Relaxed structures: R-3m Bi2Te2S(0001) on Fd-3m Si(110)

5 cells of Bi2Te2S(0001) on 4 of Si(110), with [10-10] along [1-10]; the film is strained by +4.1% and +2.0% in the plane and −4.3% along its normal. The learned potential PET-MAD placed the film on the substrate, for up to three pairs of terminations. DFT then relaxed up to 6 Å on each side of the interface, with the rest of the substrate held and the rest of the film rigid, and the same atoms of each slab alone.

The interface (30 Bi, 8 H, 15 S, 96 Si and 30 Te atoms), relaxed in r2SCAN+rVV10:
179
Lattice="-7.6806 0 0 -3.8403 -10.862 0 0 0 64" pbc="T T F"
H -7.673 -8.639 6.52
H -3.832 -8.639 6.52
H -9.589 -6.282 6.52
H -5.749 -6.282 6.52
H -7.673 -3.208 6.52
H -3.832 -3.208 6.52
H -5.749 -0.851 6.52
H -1.909 -0.851 6.52
Si -9.593 -10.842 7.736
Si -5.753 -10.842 7.736
Si -7.672 -9.507 7.737
Si -3.832 -9.507 7.737
Si -5.753 -5.411 7.736
Si -1.913 -5.411 7.736
Si -7.672 -4.076 7.737
Si -3.832 -4.076 7.737
Si -7.675 -8.139 9.636
Si -3.834 -8.139 9.636
Si -9.594 -6.785 9.635
Si -5.754 -6.785 9.635
Si -7.675 -2.708 9.636
Si -3.835 -2.708 9.636
Si -5.754 -1.354 9.635
Si -1.913 -1.354 9.635
Si -7.677 -9.503 11.549
Si -3.836 -9.503 11.549
Si -7.677 -4.072 11.549
Si -3.836 -4.072 11.549
Si -9.598 -10.858 11.55
Si -5.758 -10.858 11.55
Si -9.598 -5.427 11.55
Si -5.758 -5.427 11.55
Si -7.681 -8.146 13.463
Si -3.84 -8.146 13.463
Si -9.601 -6.789 13.463
Si -5.76 -6.789 13.463
Si -7.681 -2.716 13.463
Si -3.84 -2.716 13.463
Si -5.76 -1.358 13.463
Si -1.92 -1.358 13.463
Si -7.681 -9.504 15.384
Si -3.84 -9.504 15.384
Si -5.76 -5.431 15.384
Si -1.92 -5.431 15.384
Si -7.681 -4.073 15.384
Si -3.84 -4.073 15.384
Si -5.76 0 15.384
Si -1.92 0 15.384
Si -7.681 -8.146 17.304
Si -3.84 -8.146 17.304
Si -9.601 -6.789 17.304
Si -5.76 -6.789 17.304
Si -7.681 -2.716 17.304
Si -3.84 -2.716 17.304
Si -5.76 -1.358 17.304
Si -1.92 -1.358 17.304
Si -7.681 -9.504 19.224
Si -3.84 -9.504 19.224
Si -5.76 -5.431 19.224
Si -1.92 -5.431 19.224
Si -7.681 -4.073 19.224
Si -3.84 -4.073 19.224
Si -5.76 0 19.224
Si -1.92 0 19.224
Si -7.681 -8.146 21.144
Si -3.84 -8.146 21.144
Si -9.601 -6.789 21.144
Si -5.76 -6.789 21.144
Si -7.681 -2.716 21.144
Si -3.84 -2.716 21.144
Si -5.76 -1.358 21.144
Si -1.92 -1.358 21.144
Si -7.681 -9.504 23.064
Si -3.84 -9.504 23.064
Si -5.76 -5.431 23.064
Si -1.92 -5.431 23.064
Si -7.681 -4.073 23.064
Si -3.84 -4.073 23.064
Si -5.76 0 23.064
Si -1.92 0 23.064
Si -5.764 -6.844 24.941
Si -3.824 -2.653 24.923
Si -3.845 -8.205 25.011
Si -9.594 -6.856 24.961
Si -7.692 -2.656 24.966
Si -5.748 -1.321 24.987
Si -7.67 -8.209 25.059
Si -1.927 -1.283 25.06
Si -3.844 -4.106 26.717
Si -5.755 -5.432 26.77
Si -1.931 -5.437 26.811
Si -7.684 -4.11 26.79
Si -5.71 -0.012 26.948
Si -3.822 -9.539 26.974
Si -7.678 -9.425 27.147
Si -1.929 -0.002 27.112
Si -3.917 -8.031 28.745
Si -3.797 -2.931 28.708
Si -5.732 -1.571 28.714
Si -9.736 -6.631 28.823
Si -5.702 -6.523 28.794
Si -7.646 -2.871 28.767
Si -7.65 -7.778 28.969
Si -1.924 -1.587 28.965
Te -3.425 -4.87 30.43
Te -7.103 -4.462 30.684
Te -5.558 -0.027 30.669
Bi -4.15 -9.301 31.101
Te -7.286 -8.321 31.474
Te -2.206 -1.151 31.489
Bi -1.592 -3.81 32.583
Bi -9.968 -7.644 32.849
Bi -5.392 -6.296 33.096
Bi -5.385 -1.917 33.13
S -8.191 -10.855 34.548
S -7.663 -1.907 34.463
S -4.46 -8.231 34.617
S -7.711 -6.067 34.612
S -4.294 -4.109 34.634
Bi -10.581 -10.546 36.269
Bi -6.74 -8.374 36.269
Bi -2.9 -6.201 36.269
Bi -6.74 -4.029 36.269
Bi -2.9 -1.857 36.269
Te -5.439 -10.546 37.979
Te -9.279 -8.374 37.979
Te -5.439 -6.201 37.979
Te -1.599 -4.029 37.979
Te -5.439 -1.856 37.979
Te -8.022 -10.547 40.981
Te -4.182 -8.374 40.981
Te -8.022 -6.202 40.981
Te -4.182 -4.03 40.981
Te -8.022 -1.857 40.981
Bi -10.566 -10.547 42.689
Bi -6.726 -8.374 42.689
Bi -2.886 -6.202 42.689
Bi -6.726 -4.03 42.689
Bi -2.886 -1.857 42.689
S -5.452 -10.547 44.358
S -9.292 -8.374 44.358
S -5.452 -6.202 44.358
S -1.612 -4.03 44.358
S -5.452 -1.857 44.358
Bi -8.021 -10.546 46.026
Bi -4.18 -8.374 46.026
Bi -8.021 -6.201 46.026
Bi -4.18 -4.029 46.026
Bi -8.021 -1.857 46.026
Te -10.559 -10.546 47.736
Te -6.719 -8.374 47.736
Te -2.879 -6.201 47.736
Te -6.719 -4.029 47.736
Te -2.879 -1.856 47.736
Te -5.462 -10.547 50.738
Te -9.302 -8.374 50.738
Te -5.462 -6.202 50.738
Te -1.622 -4.03 50.738
Te -5.462 -1.857 50.738
Bi -8.006 -10.547 52.446
Bi -4.166 -8.374 52.446
Bi -8.006 -6.202 52.446
Bi -4.166 -4.03 52.446
Bi -8.006 -1.857 52.446
S -10.548 -10.546 54.107
S -6.708 -8.374 54.107
S -2.867 -6.202 54.107
S -6.708 -4.029 54.107
S -2.867 -1.857 54.107
Bi -5.434 -10.544 55.797
Bi -9.275 -8.371 55.797
Bi -5.434 -6.199 55.797
Bi -1.594 -4.027 55.797
Bi -5.434 -1.854 55.797
Te -7.97 -10.548 57.502
Te -4.129 -8.375 57.502
Te -7.97 -6.203 57.502
Te -4.129 -4.031 57.502
Te -7.97 -1.858 57.502

The strained slab of R-3m Bi2Te2S(0001) alone (30 Bi, 15 S and 30 Te atoms), relaxed in r2SCAN+rVV10:
75
Lattice="-7.6806 0 0 -3.8403 -10.862 0 0 0 40.32" pbc="T T F"
Te -10.61 -10.579 7.016
Te -6.77 -8.406 7.016
Te -2.929 -6.234 7.016
Te -6.77 -4.062 7.016
Te -2.929 -1.889 7.016
Bi -5.471 -10.578 8.72
Bi -9.311 -8.406 8.72
Bi -5.471 -6.233 8.72
Bi -1.631 -4.061 8.72
Bi -5.471 -1.888 8.72
S -8.026 -10.58 10.41
S -4.186 -8.408 10.41
S -8.026 -6.235 10.41
S -4.186 -4.063 10.41
S -8.026 -1.89 10.41
Bi -10.582 -10.582 12.071
Bi -6.742 -8.41 12.071
Bi -2.901 -6.237 12.071
Bi -6.742 -4.065 12.071
Bi -2.901 -1.893 12.071
Te -5.44 -10.582 13.782
Te -9.281 -8.41 13.782
Te -5.44 -6.237 13.782
Te -1.6 -4.065 13.782
Te -5.44 -1.892 13.782
Te -8.024 -10.583 16.784
Te -4.183 -8.411 16.784
Te -8.024 -6.238 16.784
Te -4.183 -4.066 16.784
Te -8.024 -1.893 16.784
Bi -10.568 -10.583 18.491
Bi -6.727 -8.411 18.491
Bi -2.887 -6.238 18.491
Bi -6.727 -4.066 18.491
Bi -2.887 -1.893 18.491
S -5.453 -10.583 20.16
S -9.294 -8.411 20.16
S -5.453 -6.238 20.16
S -1.613 -4.066 20.16
S -5.453 -1.893 20.16
Bi -8.022 -10.582 21.828
Bi -4.182 -8.41 21.828
Bi -8.022 -6.237 21.828
Bi -4.182 -4.065 21.828
Bi -8.022 -1.893 21.828
Te -10.561 -10.582 23.539
Te -6.721 -8.41 23.539
Te -2.88 -6.237 23.539
Te -6.721 -4.065 23.539
Te -2.88 -1.892 23.539
Te -5.463 -10.583 26.541
Te -9.304 -8.411 26.541
Te -5.463 -6.238 26.541
Te -1.623 -4.066 26.541
Te -5.463 -1.893 26.541
Bi -8.007 -10.583 28.248
Bi -4.167 -8.411 28.248
Bi -8.007 -6.238 28.248
Bi -4.167 -4.066 28.248
Bi -8.007 -1.893 28.248
S -10.549 -10.582 29.909
S -6.709 -8.41 29.909
S -2.869 -6.238 29.909
S -6.709 -4.065 29.909
S -2.869 -1.893 29.909
Bi -5.436 -10.58 31.599
Bi -9.276 -8.408 31.599
Bi -5.436 -6.235 31.599
Bi -1.595 -4.063 31.599
Bi -5.436 -1.89 31.599
Te -7.971 -10.584 33.304
Te -4.131 -8.411 33.304
Te -7.971 -6.239 33.304
Te -4.131 -4.067 33.304
Te -7.971 -1.894 33.304
